Relaxed point defects in ZrSi (Cmcm)

Each is one defect in a periodic cell, named by the atoms that it adds and removes. Nearby atoms may have rearranged, and its site needn't be the most stable one. Unless it was free, the lattice is the bulk crystal's, which may come from another functional.

Fe in place of one Zr atom (FeSi24Zr23, net moment 3.2 μB), relaxed in r2SCAN:
48
Lattice="0 -9.9453 0 5.6521 4.9726 -7.5214 5.6521 -4.9726 7.5214" pbc="T T T"
Fe 5.652 -3.497 -6.581
Si 5.652 -0.819 -6.581
Zr 5.652 -6.41 -4.702
Si 3.824 -4.182 -4.742
Si 7.48 -4.182 -4.742
Zr 3.775 -1.454 -4.708
Zr 7.529 -1.454 -4.708
Si 5.652 0.766 -4.706
Si 3.762 -5.735 -2.827
Si 7.542 -5.735 -2.827
Zr 5.652 -3.531 -2.825
Si 5.652 -0.781 -2.82
Zr 3.764 1.44 -2.817
Zr 7.54 1.44 -2.817
Si 1.828 -9.155 -0.899
Si 5.652 -9.172 -0.942
Si 9.476 -9.155 -0.899
Zr 1.877 -6.426 -0.933
Zr 5.652 -6.414 -0.948
Zr 9.428 -6.426 -0.933
Si 3.765 -4.203 -0.939
Si 7.54 -4.203 -0.939
Zr 3.76 -1.439 -0.929
Zr 7.545 -1.439 -0.929
Zr 3.777 -8.5 0.94
Zr 7.528 -8.5 0.94
Si 3.768 -5.756 0.94
Si 7.536 -5.756 0.94
Zr 1.877 -3.535 0.94
Zr 5.652 -3.527 0.94
Zr 9.427 -3.535 0.94
Si 1.867 -0.776 0.94
Si 5.652 -0.772 0.94
Si 9.438 -0.776 0.94
Zr 3.76 -11.385 2.81
Zr 7.545 -11.385 2.81
Si 5.652 -9.172 2.823
Zr 5.652 -6.414 2.828
Si 3.765 -4.203 2.819
Si 7.54 -4.203 2.819
Si 5.652 -10.726 4.7
Zr 3.764 -8.505 4.697
Zr 7.54 -8.505 4.697
Si 3.762 -5.735 4.708
Si 7.542 -5.735 4.708
Zr 5.652 -3.531 4.705
Si 5.652 -9.18 6.586
Zr 5.652 -6.41 6.583

Fe in place of one Si atom (FeSi23Zr24, net moment 2.4 μB), relaxed in r2SCAN:
48
Lattice="0 -9.9453 0 5.6521 4.9726 -7.5214 5.6521 -4.9726 7.5214" pbc="T T T"
Zr 5.652 -3.514 -6.581
Fe 5.652 -0.792 -6.581
Zr 5.652 -6.416 -4.697
Si 3.77 -4.198 -4.699
Si 7.534 -4.198 -4.699
Zr 3.777 -1.436 -4.698
Zr 7.527 -1.436 -4.698
Si 5.652 0.73 -4.742
Si 3.766 -5.749 -2.82
Si 7.538 -5.749 -2.82
Zr 5.652 -3.529 -2.817
Si 5.652 -0.77 -2.814
Zr 3.775 1.442 -2.828
Zr 7.529 1.442 -2.828
Si 1.882 -9.171 -0.943
Si 5.652 -9.167 -0.939
Si 9.422 -9.171 -0.943
Zr 1.875 -6.408 -0.943
Zr 5.652 -6.409 -0.933
Zr 9.429 -6.408 -0.943
Si 3.763 -4.196 -0.939
Si 7.541 -4.196 -0.939
Zr 3.769 -1.442 -0.936
Zr 7.535 -1.442 -0.936
Zr 3.77 -8.507 0.94
Zr 7.535 -8.507 0.94
Si 3.747 -5.746 0.94
Si 7.557 -5.746 0.94
Zr 1.883 -3.514 0.94
Zr 5.652 -3.528 0.94
Zr 9.421 -3.514 0.94
Si 1.881 -0.773 0.94
Si 5.652 -0.775 0.94
Si 9.424 -0.773 0.94
Zr 3.769 -11.387 2.817
Zr 7.535 -11.387 2.817
Si 5.652 -9.167 2.82
Zr 5.652 -6.409 2.813
Si 3.763 -4.196 2.82
Si 7.541 -4.196 2.82
Si 5.652 -10.715 4.695
Zr 3.775 -8.503 4.708
Zr 7.529 -8.503 4.708
Si 3.766 -5.749 4.7
Si 7.538 -5.749 4.7
Zr 5.652 -3.529 4.697
Si 5.652 -9.216 6.622
Zr 5.652 -6.416 6.577
